Relaxed structures from a DFT study of interstitial H in amorphous InGaZnO4 of low density (4.75 g/cm³)

They can include metastable forms and reference structures, such as a clean host or a free molecule. Learned potentials proposed many of the starting structures, and made any amorphous part.

A periodic cell (Ga24HIn24O96Zn24, charge +1), relaxed in HSE06:
169
Lattice="13.7055 0 0 0 13.7055 0 0 0 13.7055" pbc="T T T"
Zn 12.075 11.49 0.015
O 2.185 12.75 0.001
In 6.939 1.484 0.08
Zn 1.126 11.023 0.135
O 7.503 8.229 0.181
O 13.094 1.018 0.367
Ga 7.631 6.408 0.38
Ga 3.138 8.316 0.352
O 4.851 7.978 0.741
O 10.305 11.61 0.709
Ga 10.365 7.505 0.826
In 4.011 11.474 0.823
O 8.554 0.528 0.945
O 11.806 6.337 0.948
Zn 3.721 2.091 0.997
O 6.308 5.259 0.975
In 10.321 4.418 1.111
In 0.116 6.657 1.051
O 2.491 9.977 1.093
O 5.884 10.646 1.051
O 5.554 2.331 1.275
O 9.186 6.149 1.276
O 2.096 7.19 1.349
In 1.019 0.171 1.385
H 13.174 9.231 1.418
O 13.5 12.023 1.371
Ga 6.412 8.939 1.571
Zn 12.22 1.941 1.748
O 8.753 3.163 1.915
Zn 5.031 6.44 1.947
O 2.241 1.712 2.09
Zn 6.78 3.723 2.1
O 10.613 8.761 2.082
O 11.867 3.725 2.218
O 13.424 8.675 2.169
In 9.686 10.631 2.327
Ga 9.134 1.455 2.511
O 7.854 9.75 2.587
O 3.866 12.334 2.691
O 10.865 0.958 2.812
O 0.605 5.65 2.817
Zn 1.712 9.18 2.794
O 3.817 5.387 2.993
O 6.072 7.738 3.029
Ga 2.299 6.343 3.089
Ga 11.906 8.774 3.404
In 13.257 11.844 3.44
O 1.188 13.371 3.483
O 13.319 1.88 3.58
O 11.582 10.601 3.647
In 13.312 4.075 3.689
Ga 2.454 12.045 3.838
O 6.341 3.826 3.925
O 1.234 10.706 3.853
O 2.443 7.919 3.986
In 1.738 1.64 4.106
O 9.033 11.568 4.132
O 8.386 1.174 4.194
Zn 5.048 12.732 4.222
Ga 7.578 10.322 4.282
Ga 11.88 1.007 4.392
Zn 4.868 4.85 4.516
O 1.377 3.586 4.731
Ga 5.967 7.87 4.849
O 12.242 12.978 4.819
O 5.787 0.715 4.938
O 6.495 11.68 4.887
O 11.924 7.99 4.951
Zn 10.728 11.793 5.089
In 7.227 2.641 5.236
O 12.148 4.888 5.18
O 3.335 12.466 5.348
In 7.899 13.177 5.285
O 7.323 9.006 5.489
O 4.669 8.919 5.643
O 5.763 6.256 5.697
O 2.926 1.78 5.937
O 11.365 1.808 5.944
In 12.926 6.662 6.019
In 10.697 3.787 6.06
In 2.742 8.309 6.064
O 3.87 4.476 6.171
O 1.235 6.829 6.206
Ga 4.674 1.175 6.302
Ga 2.306 3.581 6.312
O 8.708 3.445 6.446
O 9.759 12.703 6.496
Zn 5.992 9.935 6.732
O 5.952 2.437 7.018
Ga 3.052 11.626 6.961
Ga 4.669 5.874 7.115
O 2.042 10.023 7.064
Zn 10.779 0.505 7.319
O 7.264 13.399 7.35
O 4.707 11.152 7.518
O 4.473 0.086 7.745
O 3.432 7.052 7.728
O 1.396 4.077 7.803
O 10.688 4.791 7.864
Zn 8.725 11.99 7.955
O 13.081 6.468 8.079
O 7.185 10.798 8.12
Zn 7.574 1.381 8.172
In 1.505 6.155 8.191
Ga 5.863 12.393 8.156
O 1.939 12.453 8.223
O 9.492 1.531 8.404
Zn 9.288 3.578 8.44
Ga 5.405 3.195 8.643
O 5.242 5.019 8.678
In 2.744 0.662 8.763
O 0.813 1.337 8.925
O 11.636 13.481 9.049
Zn 0.27 3.127 9.079
Ga 11.856 5.547 9.055
In 1.513 10.485 9.059
O 3.896 2.433 9.36
Zn 13.612 13.46 9.54
O 6.829 2.475 9.627
O 9.21 11.709 9.789
Zn 7.813 10.234 9.893
O 12.632 4.134 9.982
O 13.393 11.43 9.958
O 5.943 12.677 9.988
Zn 10.273 0.938 10.077
O 3.308 10.604 10.054
O 2.149 6.045 10.166
O 0.717 8.88 10.22
In 11.205 11.734 10.152
O 9.419 3.597 10.336
In 4.156 5.718 10.37
O 11.257 6.662 10.421
O 8.662 8.504 10.385
O 11.425 9.715 10.734
O 3.211 0.124 10.795
O 5.176 7.415 10.835
Zn 4.192 12.156 10.808
Ga 10.348 8.224 10.929
Ga 8.06 2.668 11.043
Ga 13.23 9.892 11.119
O 8.561 0.803 11.248
Zn 11.19 3.469 11.183
In 4.297 9.281 11.211
Ga 7.016 13.441 11.214
O 6.423 9.781 11.3
In 4.318 2.087 11.384
Zn 1.381 7.374 11.366
O 11.401 1.606 11.48
O 0.396 0.101 11.566
O 4.683 4.15 11.64
In 7.108 7.823 11.608
Ga 2.086 0.258 12.242
O 5.816 0.816 12.171
O 11.354 12.724 12.23
O 7.501 5.961 12.299
O 2.773 8.383 12.306
Ga 12.539 0.565 12.369
In 11.879 6.125 12.374
O 4.437 11.226 12.519
O 7.646 12.294 12.511
O 7.489 3.124 12.687
Zn 6.181 4.577 12.719
O 0.111 6.696 12.682
O 10.518 7.78 12.735
O 2.932 1.762 12.932
O 11.042 4.34 12.884
O 13.359 10.275 12.906
Zn 6.418 10.873 12.916
In 9.432 13.004 13.168

A periodic cell (Ga24HIn24O96Zn24, charge -1), relaxed in r2SCAN:
169
Lattice="13.7055 0 0 0 13.7055 0 0 0 13.7055" pbc="T T T"
In 6.96 1.426 0.153
O 7.55 8.233 0.218
Zn 1.079 10.918 0.23
O 13.119 1.028 0.323
Ga 7.628 6.405 0.412
Ga 3.141 8.323 0.39
O 4.881 7.985 0.71
O 10.321 11.551 0.718
In 3.996 11.481 0.819
O 11.797 6.271 0.948
Ga 10.37 7.47 0.869
Zn 3.689 2.146 0.997
O 6.299 5.272 1.009
O 5.889 10.66 1.048
O 5.5 2.504 1.1
In 10.255 4.335 1.066
In 0.055 6.918 1.115
O 2.503 9.968 1.156
O 9.179 6.1 1.295
O 2.14 7.098 1.286
In 1.008 0.157 1.392
O 13.492 12.018 1.358
O 8.062 0.332 1.526
Ga 6.417 8.957 1.575
Zn 12.076 1.831 1.674
O 8.675 3.113 1.912
Zn 4.995 6.455 1.945
O 2.249 1.702 2.093
Zn 6.734 3.714 2.118
O 11.768 3.62 2.207
O 10.575 8.678 2.169
O 13.474 8.672 2.27
In 9.71 10.588 2.358
O 7.834 9.761 2.622
Ga 8.996 1.445 2.683
O 3.882 12.307 2.718
O 10.761 0.909 2.833
O 0.563 5.676 2.811
O 3.803 5.34 2.948
Zn 1.576 9.143 2.853
Ga 2.28 6.313 3.045
O 6.062 7.735 3.018
Ga 12.008 8.743 3.384
In 13.249 11.783 3.424
O 13.303 1.825 3.464
O 1.192 13.337 3.489
In 13.271 4.054 3.593
O 11.556 10.578 3.685
O 6.29 3.8 3.937
O 2.535 7.898 3.929
Ga 2.463 12.023 3.864
O 1.246 10.688 3.955
In 1.703 1.612 4.11
O 9.005 11.623 4.146
Zn 5.073 12.689 4.221
Ga 11.874 0.991 4.341
Ga 7.595 10.35 4.318
O 8.495 1.316 4.479
Zn 4.836 4.866 4.499
O 1.3 3.555 4.723
Ga 5.954 7.91 4.834
O 12.252 12.972 4.812
O 5.811 0.652 4.933
O 11.881 8.019 4.99
O 6.485 11.656 5.017
O 12.164 4.873 5.148
Zn 10.719 11.802 5.073
In 7.245 2.781 5.364
O 3.348 12.512 5.365
In 7.862 13.239 5.35
O 7.332 9.004 5.504
O 4.67 9.003 5.602
O 5.732 6.29 5.676
O 2.903 1.797 5.939
O 11.46 1.816 5.915
In 12.932 6.66 5.982
In 2.737 8.352 6.002
In 10.742 3.77 6.095
O 3.746 4.619 6.108
O 1.247 6.853 6.183
Ga 4.664 1.18 6.252
Ga 2.26 3.609 6.285
O 8.71 3.7 6.476
O 9.793 12.705 6.517
Zn 5.999 10.005 6.701
O 5.761 2.589 6.875
O 2.058 10.064 7.037
Ga 3.071 11.665 6.972
Ga 4.61 5.952 7.088
Zn 10.862 0.498 7.253
O 7.306 13.463 7.451
O 4.716 11.177 7.561
O 4.511 0.122 7.74
O 3.425 7.172 7.729
O 1.392 4.115 7.806
O 10.742 4.823 7.881
Zn 8.768 11.954 7.942
O 13.111 6.496 8.08
O 7.206 10.809 8.127
In 1.528 6.217 8.201
Ga 5.885 12.423 8.187
O 1.955 12.485 8.247
O 9.664 1.675 8.265
Zn 9.223 3.697 8.412
Zn 7.776 1.254 8.51
Ga 5.366 3.259 8.548
O 5.178 5.087 8.636
In 2.77 0.713 8.742
O 0.803 1.331 8.822
Zn 0.279 3.113 9.033
Ga 11.91 5.562 9.063
In 1.563 10.463 9.052
O 11.679 13.493 9.052
O 3.904 2.478 9.355
O 6.893 2.739 9.447
Zn 13.697 13.398 9.474
O 9.245 11.691 9.773
Zn 10.28 0.885 9.935
Zn 7.842 10.246 9.917
O 13.455 11.399 9.909
O 12.658 4.096 9.977
O 5.963 12.651 10.023
O 3.34 10.62 10.079
O 2.18 6.065 10.191
O 0.76 8.826 10.169
In 11.242 11.716 10.2
O 9.411 3.646 10.31
In 4.203 5.763 10.403
O 8.691 8.499 10.4
O 11.278 6.614 10.459
O 8.394 0.89 10.614
O 11.475 9.655 10.693
O 3.24 0.159 10.783
Zn 4.204 12.19 10.8
O 5.224 7.471 10.862
Ga 7.991 2.751 10.977
Ga 10.377 8.196 10.957
Zn 11.16 3.536 11.088
Ga 13.28 9.85 11.085
Ga 7.072 13.436 11.23
In 4.356 9.342 11.291
In 4.335 2.115 11.391
Zn 1.414 7.392 11.403
O 6.507 9.844 11.374
O 0.452 0.222 11.462
O 11.304 1.555 11.581
O 4.745 4.171 11.649
In 7.153 7.854 11.679
O 5.882 0.885 12.126
O 11.598 12.556 12.147
Ga 2.112 0.257 12.243
H 10.605 1.468 12.283
O 7.491 5.94 12.33
O 2.784 8.441 12.332
Ga 12.612 0.369 12.39
In 11.916 6.094 12.432
O 4.497 11.29 12.518
O 7.727 12.475 12.634
O 7.578 3.068 12.699
O 0.109 6.8 12.704
O 11.059 4.262 12.848
Zn 6.208 4.503 12.813
O 10.501 7.743 12.763
O 2.929 1.778 12.929
O 13.407 10.215 12.86
Zn 6.508 11.022 12.955
In 9.496 13.305 13.604
Zn 12.047 11.32 13.686
O 2.173 12.728 13.69

A periodic cell (Ga24HIn24O96Zn24, charge -1), relaxed in HSE06:
169
Lattice="13.7055 0 0 0 13.7055 0 0 0 13.7055" pbc="T T T"
In 6.932 1.433 0.141
O 7.528 8.229 0.205
Zn 1.069 10.946 0.226
O 13.11 1.023 0.338
Ga 7.635 6.41 0.402
Ga 3.138 8.325 0.388
O 4.87 8.001 0.739
O 10.3 11.555 0.723
In 3.997 11.453 0.824
Ga 10.383 7.486 0.874
Zn 3.668 2.177 0.983
O 6.311 5.281 1
O 11.803 6.292 0.958
O 5.489 2.512 1.094
In 10.273 4.363 1.09
In 0.062 6.899 1.13
O 2.49 9.969 1.137
O 5.886 10.655 1.053
O 9.19 6.117 1.275
O 2.134 7.122 1.302
In 1.003 0.16 1.39
O 13.483 12.031 1.363
O 8.031 0.378 1.525
Ga 6.421 8.957 1.579
Zn 12.081 1.854 1.69
O 8.695 3.147 1.926
Zn 5.013 6.462 1.946
O 2.237 1.704 2.083
Zn 6.74 3.719 2.112
O 11.79 3.653 2.208
O 10.57 8.684 2.183
O 13.46 8.629 2.3
In 9.712 10.589 2.359
O 7.841 9.765 2.615
Ga 8.98 1.471 2.685
O 3.86 12.292 2.703
O 10.747 0.955 2.847
O 0.591 5.645 2.791
Zn 1.558 9.14 2.857
O 3.812 5.363 2.954
Ga 2.286 6.323 3.046
O 6.08 7.737 3.027
Ga 11.997 8.744 3.404
In 13.234 11.801 3.417
O 13.292 1.849 3.481
O 1.183 13.358 3.481
In 13.267 4.076 3.614
O 11.563 10.582 3.682
Ga 2.441 12.035 3.849
O 6.299 3.787 3.935
O 2.508 7.899 3.95
O 1.221 10.709 3.923
In 1.692 1.632 4.088
O 9.01 11.614 4.138
Zn 5.056 12.654 4.218
Ga 11.866 1.011 4.346
Ga 7.608 10.341 4.313
O 8.457 1.319 4.476
Zn 4.847 4.858 4.493
O 1.284 3.552 4.733
Ga 5.98 7.888 4.844
O 12.236 12.987 4.791
O 5.794 0.611 4.923
O 11.862 8.029 5.014
O 6.497 11.645 4.994
Zn 10.712 11.805 5.072
O 12.169 4.897 5.168
In 7.83 13.244 5.34
In 7.271 2.819 5.371
O 3.332 12.474 5.351
O 7.346 8.998 5.5
O 4.683 8.95 5.628
O 5.761 6.268 5.683
O 2.92 1.806 5.883
O 11.451 1.837 5.918
In 12.91 6.69 6.018
In 2.74 8.34 6.015
In 10.76 3.792 6.117
O 3.746 4.619 6.092
Ga 4.668 1.177 6.233
O 1.216 6.89 6.212
Ga 2.271 3.6 6.272
O 8.736 3.722 6.464
O 9.773 12.712 6.506
Zn 6.003 9.979 6.711
O 5.775 2.58 6.857
O 2.067 10.047 7.049
Ga 3.07 11.649 6.965
Ga 4.621 5.935 7.078
Zn 10.845 0.501 7.247
O 7.294 13.447 7.444
O 4.722 11.18 7.537
O 4.501 0.123 7.72
O 3.423 7.139 7.711
O 1.418 4.108 7.8
O 10.74 4.826 7.903
Zn 8.76 11.933 7.927
O 13.114 6.472 8.098
O 7.197 10.795 8.134
In 1.531 6.201 8.191
Ga 5.879 12.415 8.186
O 1.976 12.465 8.249
O 9.661 1.676 8.262
Zn 9.22 3.699 8.428
Zn 7.784 1.228 8.511
Ga 5.391 3.245 8.538
O 5.166 5.067 8.629
In 2.79 0.682 8.761
O 0.84 1.323 8.827
Zn 0.311 3.109 9.036
Ga 11.915 5.546 9.086
In 1.572 10.459 9.056
O 11.671 13.495 9.059
O 3.953 2.44 9.36
O 6.955 2.786 9.398
Zn 13.686 13.415 9.484
O 9.276 11.649 9.743
Zn 10.28 0.909 9.938
Zn 7.859 10.223 9.909
O 13.464 11.4 9.898
O 12.666 4.074 9.978
O 5.945 12.656 10.019
O 3.35 10.598 10.076
O 2.193 6.068 10.173
O 0.772 8.845 10.191
In 11.253 11.713 10.192
O 9.447 3.598 10.332
In 4.206 5.763 10.387
O 8.703 8.477 10.409
O 11.292 6.608 10.48
O 8.361 0.874 10.588
O 11.485 9.654 10.678
O 3.228 0.146 10.797
O 5.234 7.463 10.836
Zn 4.194 12.174 10.816
Ga 7.999 2.738 10.965
Ga 10.393 8.196 10.96
Zn 11.189 3.53 11.134
Ga 13.282 9.868 11.085
Ga 7.043 13.438 11.235
In 4.363 9.324 11.278
In 4.323 2.131 11.397
Zn 1.417 7.383 11.405
O 6.504 9.826 11.371
O 0.435 0.26 11.47
O 11.288 1.545 11.602
O 4.734 4.182 11.64
In 7.152 7.845 11.662
O 5.86 0.897 12.121
O 11.632 12.539 12.123
Ga 2.094 0.279 12.241
H 10.585 1.438 12.29
O 7.493 5.947 12.324
O 2.824 8.4 12.325
Ga 12.598 0.367 12.405
In 11.924 6.114 12.453
O 4.482 11.264 12.53
O 7.693 12.487 12.64
O 7.547 3.053 12.673
O 0.122 6.774 12.724
Zn 6.208 4.513 12.8
O 10.528 7.766 12.771
O 2.913 1.805 12.91
O 11.076 4.291 12.877
O 13.403 10.223 12.859
Zn 6.502 11.007 12.953
In 9.471 13.318 13.618
Zn 12.03 11.328 13.681
O 2.156 12.754 13.685

A periodic cell (Ga24HIn24O96Zn24, charge -1), relaxed in r2SCAN:
169
Lattice="13.7055 0 0 0 13.7055 0 0 0 13.7055" pbc="T T T"
In 7.012 1.511 0.044
O 7.528 8.171 0.176
Zn 1.107 10.856 0.223
O 13.12 0.936 0.317
Ga 7.69 6.329 0.361
Ga 3.13 8.3 0.406
O 4.87 7.946 0.688
O 10.351 11.559 0.69
In 3.984 11.472 0.8
O 8.565 0.448 0.91
Zn 3.758 2.032 0.942
O 6.298 5.233 0.931
Ga 10.368 7.428 0.914
O 5.868 10.62 1.018
O 11.79 6.215 1.074
In 0.049 6.889 1.131
O 5.572 2.306 1.234
H 12.26 3.558 1.191
O 2.513 9.941 1.192
In 1.04 0.127 1.345
O 2.137 7.057 1.289
O 9.176 6.078 1.354
O 13.534 11.982 1.351
In 10.449 4.371 1.454
Ga 6.416 8.907 1.533
Zn 12.267 2.048 1.625
O 8.677 3.095 1.814
Zn 5.018 6.408 1.912
O 2.28 1.68 2.032
Zn 6.759 3.709 2.07
O 10.617 8.676 2.172
O 13.502 8.641 2.304
In 9.75 10.561 2.326
Ga 9.148 1.429 2.44
O 7.856 9.739 2.535
O 10.921 1.034 2.632
O 3.874 12.366 2.675
O 0.566 5.606 2.783
Zn 1.592 9.13 2.918
O 3.827 5.33 2.961
Ga 2.278 6.269 3.043
O 6.059 7.714 2.998
O 13.302 2.007 3.434
Ga 12.034 8.734 3.408
In 13.257 11.825 3.412
O 11.075 4.048 3.521
O 1.176 13.404 3.48
O 11.594 10.578 3.685
In 13.218 4.186 3.83
Ga 2.461 12.085 3.835
O 6.315 3.816 3.893
O 1.259 10.736 3.93
In 1.723 1.701 4.038
O 2.504 7.837 3.976
O 8.429 1.133 4.129
O 9.03 11.568 4.089
Ga 7.579 10.319 4.228
Zn 5.067 12.748 4.189
Ga 11.854 1.113 4.271
Zn 4.849 4.839 4.508
O 1.422 3.618 4.714
O 12.2 13.062 4.689
Ga 5.957 7.874 4.816
O 5.813 0.724 4.91
O 6.485 11.662 4.876
O 11.819 7.978 4.991
Zn 10.744 11.818 5.038
In 7.272 2.631 5.174
O 3.372 12.52 5.335
In 7.925 13.162 5.253
O 7.332 9.002 5.446
O 4.688 8.96 5.617
In 10.689 3.948 5.688
O 12.581 4.82 5.678
O 5.744 6.264 5.677
O 11.344 1.862 5.844
O 2.921 1.781 5.963
In 2.78 8.312 6.062
O 3.876 4.473 6.18
In 12.892 6.79 6.167
Ga 4.684 1.191 6.273
O 8.756 3.45 6.342
Ga 2.289 3.593 6.331
O 1.215 6.976 6.327
O 9.79 12.701 6.462
Zn 6.031 9.972 6.684
Ga 3.079 11.656 6.937
O 5.978 2.448 6.987
O 2.074 10.056 7.028
Ga 4.671 5.874 7.118
Zn 10.815 0.562 7.205
O 7.29 13.402 7.318
O 4.732 11.158 7.499
O 4.506 0.099 7.727
O 10.662 4.883 7.726
O 3.469 7.059 7.783
O 1.437 4.112 7.856
Zn 8.759 12.015 7.934
Zn 7.579 1.41 8.114
O 7.222 10.798 8.093
Ga 5.888 12.408 8.127
O 13.064 6.57 8.242
O 1.947 12.482 8.191
O 9.495 1.49 8.331
Zn 9.459 3.521 8.279
In 1.48 6.21 8.268
Ga 5.412 3.196 8.612
In 2.736 0.707 8.702
O 5.279 5.024 8.677
O 0.784 1.362 8.855
Zn 0.199 3.146 9.023
Ga 11.779 5.535 9.033
In 1.529 10.492 9.023
O 11.649 13.49 8.975
O 3.887 2.454 9.324
Zn 13.62 13.46 9.471
O 6.795 2.415 9.616
O 9.206 11.719 9.771
Zn 7.819 10.244 9.893
O 13.388 11.412 9.87
Zn 10.32 0.978 10.013
O 12.553 4.101 9.953
O 3.332 10.602 10.017
O 5.979 12.666 9.96
In 11.216 11.735 10.112
O 9.481 3.518 10.219
O 2.13 6.069 10.246
O 0.751 8.861 10.175
In 4.145 5.71 10.358
O 8.674 8.535 10.448
O 11.186 6.601 10.473
O 3.239 0.111 10.733
O 11.425 9.692 10.722
Zn 4.227 12.151 10.753
O 5.147 7.402 10.909
Ga 8.09 2.666 10.963
Ga 10.356 8.196 11
Ga 13.241 9.872 11.058
O 8.605 0.797 11.214
In 4.265 9.283 11.249
Ga 7.069 13.426 11.182
In 4.366 2.039 11.345
Zn 11.155 3.475 11.273
O 6.409 9.791 11.278
O 11.455 1.593 11.436
Zn 1.342 7.399 11.435
O 0.434 0.059 11.485
O 4.679 4.12 11.615
In 7.101 7.838 11.657
Ga 2.117 0.183 12.202
O 5.851 0.759 12.167
O 11.389 12.678 12.179
Ga 12.579 0.512 12.317
O 7.529 5.935 12.265
In 11.836 6.048 12.445
O 2.699 8.47 12.365
O 7.703 12.23 12.441
O 4.446 11.242 12.483
O 7.48 3.131 12.59
Zn 6.178 4.58 12.669
O 0.018 6.812 12.724
O 10.531 7.76 12.82
O 13.402 10.314 12.81
O 2.961 1.696 12.894
Zn 6.413 10.893 12.895
O 10.869 4.334 12.962
In 9.482 12.962 13.132
Zn 12.108 11.407 13.703
O 2.202 12.678 13.674

A periodic cell (Ga24HIn24O96Zn24, charge -1), relaxed in HSE06:
169
Lattice="13.7055 0 0 0 13.7055 0 0 0 13.7055" pbc="T T T"
In 7.007 1.51 0.025
Zn 12.102 11.415 0.009
O 7.509 8.167 0.172
Zn 1.104 10.895 0.217
O 13.125 0.941 0.32
Ga 7.692 6.334 0.361
Ga 3.127 8.3 0.405
O 4.859 7.96 0.718
O 10.336 11.53 0.705
In 3.987 11.451 0.806
O 8.557 0.463 0.896
Zn 3.748 2.052 0.934
O 6.308 5.237 0.936
Ga 10.387 7.426 0.924
O 5.868 10.619 1.02
O 11.799 6.216 1.083
In 0.054 6.872 1.143
O 5.575 2.303 1.211
H 12.216 3.556 1.175
O 2.505 9.945 1.169
In 1.038 0.137 1.345
O 9.187 6.081 1.336
O 2.129 7.079 1.305
O 13.526 12.002 1.359
In 10.449 4.378 1.459
Ga 6.417 8.909 1.539
Zn 12.26 2.038 1.634
O 8.69 3.097 1.817
Zn 5.031 6.415 1.92
O 2.276 1.684 2.029
Zn 6.764 3.701 2.066
O 10.611 8.659 2.201
O 13.49 8.603 2.328
In 9.756 10.54 2.345
Ga 9.14 1.431 2.442
O 7.857 9.746 2.536
O 10.906 1.036 2.648
O 3.865 12.361 2.661
O 0.584 5.58 2.77
Zn 1.577 9.129 2.918
O 3.828 5.352 2.971
Ga 2.278 6.279 3.047
O 6.072 7.72 3.011
O 13.291 2.022 3.435
Ga 12.032 8.735 3.432
In 13.255 11.84 3.411
O 11.08 4.063 3.521
O 1.177 13.422 3.471
O 11.609 10.584 3.673
In 13.209 4.203 3.837
Ga 2.454 12.1 3.823
O 6.318 3.794 3.891
O 1.252 10.756 3.901
In 1.712 1.72 4.02
O 2.479 7.839 3.993
O 8.409 1.124 4.126
O 9.045 11.545 4.099
Ga 7.583 10.314 4.23
Zn 5.064 12.746 4.181
Ga 11.855 1.119 4.274
Zn 4.864 4.833 4.505
O 1.389 3.611 4.725
O 12.203 13.067 4.683
Ga 5.975 7.857 4.829
O 6.502 11.674 4.838
O 5.809 0.718 4.909
O 11.83 8.033 5.04
Zn 10.754 11.813 5.044
In 7.277 2.631 5.174
In 7.925 13.155 5.245
O 3.366 12.499 5.324
O 7.335 9.003 5.448
O 4.696 8.912 5.646
In 10.689 3.961 5.682
O 12.554 4.871 5.656
O 5.769 6.247 5.686
O 11.347 1.875 5.84
O 2.932 1.793 5.908
In 2.776 8.306 6.071
O 3.868 4.48 6.163
In 12.877 6.817 6.197
Ga 4.679 1.191 6.259
O 8.762 3.461 6.317
Ga 2.293 3.588 6.315
O 1.191 7.011 6.353
O 9.781 12.703 6.456
Zn 6.028 9.936 6.712
Ga 3.082 11.649 6.93
O 5.973 2.444 6.976
O 2.084 10.049 7.038
Ga 4.675 5.864 7.109
Zn 10.799 0.571 7.199
O 7.287 13.389 7.311
O 4.74 11.168 7.475
O 4.493 0.103 7.713
O 10.665 4.896 7.725
O 1.447 4.109 7.841
O 3.464 7.039 7.76
Zn 8.754 11.992 7.924
Zn 7.582 1.396 8.11
O 7.215 10.784 8.102
Ga 5.885 12.407 8.123
O 1.967 12.464 8.197
O 9.495 1.509 8.321
Zn 9.457 3.54 8.278
In 1.485 6.196 8.257
O 13.072 6.559 8.254
Ga 5.411 3.184 8.606
In 2.748 0.679 8.727
O 5.256 5.008 8.672
O 0.81 1.351 8.858
Zn 0.219 3.141 9.016
Ga 11.783 5.53 9.039
In 1.543 10.487 9.027
O 11.638 13.485 8.992
O 3.904 2.426 9.335
Zn 13.605 13.473 9.478
O 6.809 2.434 9.59
O 9.231 11.682 9.75
O 12.556 4.09 9.938
Zn 7.835 10.218 9.889
O 13.387 11.413 9.865
Zn 10.31 0.985 10.012
O 3.345 10.582 10.018
O 5.971 12.671 9.954
In 11.221 11.733 10.119
O 9.481 3.518 10.221
O 2.149 6.073 10.225
O 0.762 8.882 10.194
In 4.153 5.711 10.357
O 11.203 6.603 10.485
O 8.685 8.515 10.463
O 3.228 0.098 10.75
O 11.432 9.694 10.726
Zn 4.224 12.139 10.766
Ga 8.086 2.667 10.948
O 5.163 7.399 10.879
Ga 10.371 8.193 11.008
Ga 13.245 9.888 11.058
O 8.581 0.803 11.177
In 4.279 9.269 11.24
Ga 7.056 13.437 11.176
Zn 11.158 3.478 11.277
O 6.413 9.775 11.286
O 11.449 1.595 11.439
In 4.352 2.052 11.352
Zn 1.349 7.389 11.433
O 0.416 0.073 11.495
O 4.675 4.128 11.615
In 7.103 7.827 11.65
Ga 2.1 0.198 12.204
O 5.843 0.778 12.154
O 11.36 12.689 12.201
Ga 12.562 0.522 12.327
O 7.521 5.941 12.27
O 2.742 8.428 12.355
O 7.692 12.25 12.441
In 11.85 6.06 12.455
O 4.441 11.229 12.496
O 7.472 3.12 12.574
Zn 6.181 4.577 12.675
O 0.032 6.795 12.741
O 10.555 7.769 12.832
O 13.402 10.338 12.806
O 2.949 1.714 12.881
Zn 6.412 10.89 12.894
O 10.899 4.352 12.963
In 9.463 12.926 13.168
O 2.196 12.702 13.677
